Relaxed structures: Ia-3 La2O3(110) on R3m BaTiO3(11-20)

1 cell of La2O3(110) on 4 of BaTiO3(11-20), with [1-11] along [1-100]; the film is strained by +0.0% and −0.2% in the plane and +0.2% along its normal. The learned potential PET-MAD placed the film on the substrate, for up to three pairs of terminations. DFT then relaxed up to 6 Å on each side of the interface, with the rest of the substrate held and the rest of the film rigid, and the same atoms of each slab alone.

The strained slab of Ia-3 La2O3(110) alone (40 La and 60 O atoms), relaxed in r2SCAN+rVV10:
100
Lattice="-7.9878 5.6645 0 -8.0184 -5.6645 0 0 0 32" pbc="T T F"
O -8.142 -4.506 6.888
La -10.412 2.816 6.857
O -4.37 -1.568 7.028
O -3.959 1.869 6.952
La -6.128 -3.183 7.055
La -6.115 2.505 7.077
O -11.91 1.252 7.235
O -8.321 1.793 7.162
La -9.81 -2.905 7.254
O -7.762 -1.648 7.347
La -3.912 0.025 8.633
O -6.149 4.193 8.591
O -9.967 4.075 8.72
O -10.265 -1.184 8.884
La -8.179 0.021 8.875
La -0.1 -0.014 8.919
O -6.011 1.209 8.97
O -10.003 -4.194 9.214
O -6.265 -4.105 9.194
La -12.311 -0.016 9.193
O -7.915 -1.551 10.817
O -4.218 -1.098 10.792
La -6.35 2.83 10.761
O -8.412 1.485 10.906
La -10.106 -2.499 10.97
O -11.799 1.468 11.036
La -10.118 3.174 10.967
O -12.339 -1.587 11.131
O -7.999 4.506 11.107
La -5.897 -2.799 11.182
La -7.894 0.012 12.735
O -2.183 1.466 12.666
O -5.961 1.594 12.754
O -14.263 1.171 12.876
La -12.122 0.015 12.965
La -4.118 0.011 12.966
O -9.983 -1.142 13.053
O -2.275 -1.571 13.175
La -0.342 0.012 13.195
O -6.055 -1.44 13.265
La -10.355 -2.817 14.743
O -8.204 1.169 14.831
O -11.909 1.593 14.816
O -12.428 -1.445 14.9
La -6.132 -3.137 14.973
La -6.116 2.52 14.971
O -7.813 4.222 15.043
O -8.341 -4.074 15.129
O -4.022 1.165 15.116
La -9.889 2.845 15.203
O -6.186 -1.441 16.682
La -11.895 0.007 16.748
O -9.965 -1.571 16.77
O -2.26 -1.141 16.894
La -8.119 0.012 16.981
La -0.114 0.014 16.98
O -13.975 1.17 17.066
La -4.343 0.019 17.21
O -6.274 1.593 17.192
O -10.053 1.465 17.279
La -6.348 -2.818 18.759
O -12.216 -1.142 18.844
O -7.899 4.1 18.83
O -8.426 -4.198 18.916
La -10.123 -2.498 18.989
La -10.107 3.165 18.988
O -4.329 -1.567 19.143
O -8.033 -1.143 19.13
O -3.813 1.468 19.058
La -5.884 2.844 19.217
O -10.161 1.458 20.677
O -5.973 -4.071 20.759
La -15.894 0.02 20.758
O -6.261 1.169 20.918
O -1.966 -1.125 21.048
La -12.131 0.01 20.971
La -4.106 0.033 20.969
O -10.274 -1.565 21.206
La -8.347 0.017 21.177
O -6.032 4.206 21.272
O -8.224 -4.436 22.83
La -10.323 2.891 22.756
O -4.39 -1.426 22.872
O -3.892 1.576 22.871
La -6.135 -3.076 22.97
O -7.859 -1.373 23.149
O -12.065 1.185 23.104
La -6.089 2.534 23.064
O -8.326 1.556 23.188
La -9.97 -2.729 23.354
O -14.048 -1.302 24.518
O -9.859 4.195 24.591
La -3.806 0.045 24.684
La -8.152 -5.566 24.855
O -10.279 -0.84 24.857
La -8.108 0.071 24.874
O -6.006 0.85 24.937
O -6.231 -4.073 25.069
La -12.428 0.117 25.08
O -2.016 1.414 25.133

The interface (28 Ba, 40 La, 144 O and 28 Ti atoms), relaxed in r2SCAN+rVV10:
240
Lattice="-7.9878 5.6645 0 -8.0184 -5.6645 0 0 0 53.76" pbc="T T F"
O -10.045 -1.433 7.109
O -6.043 -1.433 7.109
O -2.042 -1.433 7.109
O -6.028 4.232 7.109
Ba -12.024 -0.022 8.141
Ba -8.023 -0.022 8.141
Ba -4.021 -0.022 8.141
Ba -8.007 5.642 8.141
O -8.06 -2.998 8.284
O -12.046 2.667 8.284
O -8.044 2.667 8.284
O -4.043 2.667 8.284
Ti -10.016 -2.634 8.364
Ti -6.014 -2.634 8.364
Ti -10 3.031 8.364
Ti -5.999 3.031 8.364
O -14.049 1.244 9.625
O -10.047 1.244 9.625
O -6.046 1.244 9.625
O -2.044 1.244 9.625
O -10.05 -1.506 9.775
O -6.048 -1.506 9.775
O -10.034 4.158 9.775
O -6.033 4.158 9.775
Ba -8.014 -2.841 11.139
O -12.081 -0.052 11.086
O -8.079 -0.052 11.086
O -4.078 -0.052 11.086
O -0.076 -0.052 11.086
Ti -13.948 0.079 11.083
Ti -9.947 0.079 11.083
Ti -5.945 0.079 11.083
Ti -1.944 0.079 11.083
Ba -12 2.823 11.139
Ba -7.998 2.823 11.139
Ba -3.997 2.823 11.139
O -10.051 -1.495 12.539
O -6.049 -1.495 12.539
O -14.045 1.338 12.504
O -10.043 1.338 12.504
O -6.042 1.338 12.504
O -2.04 1.338 12.504
O -10.036 4.17 12.539
O -6.034 4.17 12.539
O -8.079 -2.893 13.935
Ti -9.973 -2.778 13.935
Ti -5.972 -2.778 13.935
Ba -12.007 -0.004 13.935
Ba -8.006 -0.004 13.935
Ba -4.004 -0.004 13.935
O -12.065 2.771 13.935
O -8.064 2.771 13.935
O -4.062 2.771 13.935
Ti -9.958 2.886 13.935
Ti -5.956 2.886 13.935
Ba -7.99 5.661 13.935
O -10.051 -1.495 15.331
O -6.049 -1.495 15.331
O -10.036 4.17 15.331
O -6.034 4.17 15.331
O -14.045 1.338 15.366
O -10.043 1.338 15.366
O -6.042 1.338 15.366
O -2.04 1.338 15.366
Ba -8.013 -2.836 16.762
O -12.073 -0.061 16.762
O -8.071 -0.061 16.762
O -4.07 -0.061 16.762
Ti -13.967 0.054 16.762
Ti -9.966 0.054 16.762
Ti -5.964 0.054 16.762
Ti -1.962 0.054 16.762
Ba -12 2.829 16.762
Ba -7.998 2.829 16.762
Ba -3.997 2.829 16.762
O -8.056 5.604 16.762
O -10.051 -1.495 18.193
O -6.049 -1.495 18.193
O -14.045 1.338 18.157
O -10.043 1.338 18.157
O -6.042 1.338 18.157
O -2.04 1.338 18.157
O -10.036 4.17 18.193
O -6.034 4.17 18.193
O -8.079 -2.893 19.588
Ti -9.973 -2.778 19.588
Ti -5.972 -2.778 19.588
Ba -12.007 -0.004 19.588
Ba -8.006 -0.004 19.588
Ba -4.004 -0.004 19.588
O -12.065 2.771 19.588
O -8.064 2.771 19.588
O -4.062 2.771 19.588
Ti -9.958 2.886 19.588
Ti -5.956 2.886 19.588
Ba -7.99 5.661 19.588
O -6.051 -1.512 20.945
O -10.057 -1.499 20.96
O -10.036 4.148 20.966
O -6.039 4.162 20.969
O -14.05 1.336 21.069
O -10.049 1.336 21.072
O -6.043 1.348 21.077
O -2.034 1.344 21.081
Ba -8.005 -2.861 22.34
Ba -3.997 2.786 22.349
O -8.09 -0.072 22.395
O -4.074 -0.063 22.396
Ti -13.97 0.046 22.447
Ba -11.983 2.794 22.355
Ba -7.984 2.797 22.358
O -8.082 5.576 22.421
O -12.122 -0.078 22.46
Ti -9.898 0.043 22.454
Ti -5.912 0.055 22.496
Ti -1.944 0.052 22.485
O -5.994 -1.592 23.647
O -10.066 -1.56 23.694
O -10.052 4.109 23.749
O -6.03 4.12 23.768
O -14.107 1.194 23.951
O -10.107 1.192 23.967
O -6.069 1.167 23.979
O -2.047 1.186 23.98
Ti -9.929 -2.752 25.006
Ti -6.002 -2.725 24.999
Ti -9.913 2.88 25.026
Ti -5.94 2.866 25.044
O -8.091 2.626 25.11
O -4.076 2.647 25.115
O -8.072 -3.024 25.165
O -12.155 2.555 25.298
Ba -12.05 -0.175 25.361
Ba -8.02 5.574 25.751
Ba -4.02 -0.124 26.06
Ba -8.101 0.014 26.346
O -10.111 -1.658 26.434
O -6.146 -1.573 26.407
O -10.011 3.919 26.53
O -6.101 3.901 26.527
O -8.194 -4.492 28.209
O -4.052 1.364 28.207
O -8.05 1.718 28.417
La -6.427 -2.834 28.487
La -10.193 -2.806 28.611
La -10.151 2.848 28.715
O -4.306 -1.832 28.838
La -5.871 2.86 28.769
O -8.132 -1.435 28.892
O -11.955 -1.376 28.991
La -3.955 -0.01 30.277
O -10.36 1.238 30.417
La -8.154 -5.361 30.512
O -6.105 -4.021 30.466
La -8.138 0.322 30.504
O -9.815 4.248 30.467
O -6.454 4.265 30.643
O -10.224 -4.024 30.681
O -5.939 1.263 30.665
La -12.379 -0.043 30.82
O -8.087 -1.388 32.251
O -4.309 -1.251 32.356
La -10.38 2.817 32.38
O -12.019 -1.714 32.509
La -6.165 -2.845 32.591
La -6.151 2.809 32.57
O -8.292 1.658 32.654
O -8.008 -4.439 32.779
La -9.927 -2.859 32.795
O -12.2 1.378 32.905
La -7.93 -0.02 34.35
O -10.049 3.968 34.435
O -6.349 4.391 34.421
O -5.852 1.36 34.507
La -12.159 -0.339 34.578
La -4.155 -0.341 34.58
O -2.447 1.358 34.649
O -6.245 -1.696 34.721
O -9.949 -1.272 34.734
La -0.376 -0.018 34.808
O -12.079 1.36 36.288
O -8.302 1.232 36.376
La -6.369 2.814 36.356
O -8.019 -4.01 36.498
La -10.159 -2.853 36.586
La -10.145 2.815 36.587
O -12.299 -1.696 36.675
La -5.933 -2.851 36.816
O -4 -1.268 36.797
O -8.207 4.266 36.886
La -11.926 -0.021 38.364
O -2.354 1.233 38.437
O -9.854 -1.393 38.522
O -6.058 1.657 38.452
La -8.161 -5.366 38.594
La -8.147 0.306 38.593
O -6.45 -1.396 38.664
O -10.24 1.661 38.737
La -4.374 -0.019 38.825
O -13.94 1.236 38.75
O -8.077 4.267 40.303
La -10.386 -2.846 40.37
O -12.317 -1.268 40.391
O -4.015 -1.698 40.515
La -6.161 -2.852 40.601
La -6.144 2.814 40.602
O -8.306 -4.008 40.688
O -7.989 1.233 40.813
La -9.92 2.807 40.832
O -4.21 1.361 40.901
O -10.048 -1.676 42.446
O -6.367 -1.251 42.431
La -15.939 -0.04 42.375
O -13.845 1.354 42.51
La -12.161 -0.336 42.585
La -4.13 -0.332 42.584
O -10.449 1.341 42.644
O -1.944 -1.292 42.749
La -8.384 -0.009 42.783
O -6.234 3.932 42.76
O -8.29 -4.401 44.346
O -4.013 1.356 44.33
La -6.336 -2.83 44.361
La -10.142 -2.827 44.623
O -8.044 1.608 44.575
O -4.305 -1.642 44.67
La -10.212 2.799 44.674
O -12.023 -1.25 44.815
La -5.947 2.801 44.899
O -8.195 -1.365 44.975
O -1.788 -1.223 46.202
O -5.955 -4.092 46.301
La -3.826 0.074 46.295
O -10.354 1.019 46.405
La -8.163 -5.345 46.463
La -8.145 0.31 46.49
O -6.375 4.363 46.52
O -10.174 -3.986 46.647
O -5.998 0.942 46.603
La -12.444 -0.009 46.701

The strained slab of Ia-3 La2O3(110) alone (40 La and 60 O atoms), relaxed in r2SCAN+rVV10:
100
Lattice="-7.9878 5.6645 0 -8.0184 -5.6645 0 0 0 32" pbc="T T F"
O -4.041 1.398 6.823
O -8.264 -4.455 6.879
La -6.474 -2.965 6.91
La -10.177 -2.959 7.097
O -8.036 1.968 7.066
La -10.151 2.737 7.126
O -4.337 -2.013 7.183
La -5.837 2.758 7.283
O -11.928 -1.414 7.383
O -8.097 -1.577 7.466
La -3.972 -0.115 8.631
O -10.361 1.233 8.798
O -9.875 4.181 8.849
O -6.115 -4.052 8.871
La -8.133 0.288 8.92
La -8.168 -5.436 9
O -10.251 -4.075 9.139
O -5.927 1.224 9.101
O -6.405 4.23 9.111
La -12.375 -0.087 9.228
O -8.089 -1.403 10.714
O -4.314 -1.288 10.785
La -10.386 2.789 10.8
O -12.011 -1.731 10.942
La -6.169 -2.862 11.011
La -6.136 2.77 11.016
O -8.293 1.633 11.072
O -8.003 -4.459 11.226
La -9.926 -2.883 11.235
O -12.196 1.346 11.312
La -7.931 -0.046 12.783
O -5.854 1.333 12.94
O -10.051 3.941 12.868
O -6.35 4.365 12.854
La -12.161 -0.365 13.011
La -4.156 -0.367 13.013
O -2.448 1.332 13.082
O -6.246 -1.722 13.154
O -9.95 -1.298 13.167
La -0.377 -0.044 13.241
O -12.081 1.334 14.721
O -8.303 1.206 14.809
La -6.37 2.788 14.789
O -8.02 -4.036 14.931
La -10.161 -2.879 15.019
La -10.146 2.789 15.02
O -12.3 -1.723 15.108
La -5.935 -2.877 15.249
O -4.002 -1.294 15.23
O -8.209 4.24 15.319
La -11.928 -0.047 16.797
O -2.355 1.207 16.87
O -6.06 1.631 16.885
La -8.163 -5.392 17.027
O -9.855 -1.42 16.955
La -8.148 0.28 17.026
O -6.452 -1.422 17.097
O -13.942 1.209 17.183
O -10.242 1.635 17.17
La -4.375 -0.045 17.258
O -8.078 4.241 18.736
La -10.388 -2.872 18.803
O -12.318 -1.294 18.824
O -4.016 -1.724 18.948
La -6.162 -2.878 19.034
La -6.145 2.787 19.035
O -8.307 -4.035 19.12
O -7.99 1.207 19.246
O -4.212 1.335 19.334
La -9.921 2.781 19.265
La -7.922 5.598 20.808
O -10.049 -1.702 20.879
O -6.369 -1.277 20.864
O -13.846 1.328 20.943
La -12.162 -0.362 21.018
La -4.131 -0.358 21.017
O -10.45 1.315 21.077
O -1.946 -1.318 21.182
La -8.385 -0.035 21.216
O -6.235 3.906 21.193
O -8.291 -4.427 22.779
La -6.338 -2.856 22.794
O -4.014 1.33 22.762
O -8.045 1.582 23.008
La -10.143 -2.853 23.056
O -4.306 -1.668 23.103
La -10.214 2.773 23.107
O -12.025 -1.276 23.248
La -5.948 2.774 23.332
O -8.196 -1.391 23.408
O -1.789 -1.249 24.635
O -5.956 -4.119 24.734
La -3.828 0.048 24.728
O -10.356 0.993 24.838
La -8.165 -5.371 24.896
La -8.146 0.284 24.924
O -6 0.916 25.036
O -6.376 4.337 24.953
O -10.176 -4.013 25.08
La -12.445 -0.035 25.134
